Relaxed crystal structures

Ba2MgGe2O7 (P-421m), relaxed in r2SCAN:
{"group": "P-42_1m", "cell": {"a": 8.388, "c": 5.562}, "sites": [["Ba", "4e", 0.1651, 0.6651, 0.4911], ["Mg", "2a", 0, 0, 0], ["Ge", "4e", 0.3589, 0.8589, 0.0421], ["O", "2c", 0, 0.5, 0.8394], ["O", "4e", 0.3612, 0.8612, 0.7315], ["O", "8f", 0.0792, 0.1829, 0.8142]]}
